Relaxed surfaces of Ta2CdC (P-3m1)

Miller indices refer to the conventional cell with roughly a = 3.1 Å, c = 14.6 Å. A slab's termination, or an adsorbate's site, needn't be the most stable one. Unless it was free, the lattice is the bulk crystal's, which may come from another functional.

A (0001) slab (2 C, 2 Cd and 4 Ta atoms), relaxed in PBEsol:
8
Lattice="3.1005 0 0 -1.5502 2.6851 0 0 0 27.0738" pbc="T T F"
Cd 1.55 0.895 7.456
Ta 0 1.79 9.862
C 0 0 11.068
Ta 1.55 0.895 12.3
Ta 0 1.79 14.774
C 0 0 16.005
Ta 1.55 0.895 17.212
Cd 0 1.79 19.618
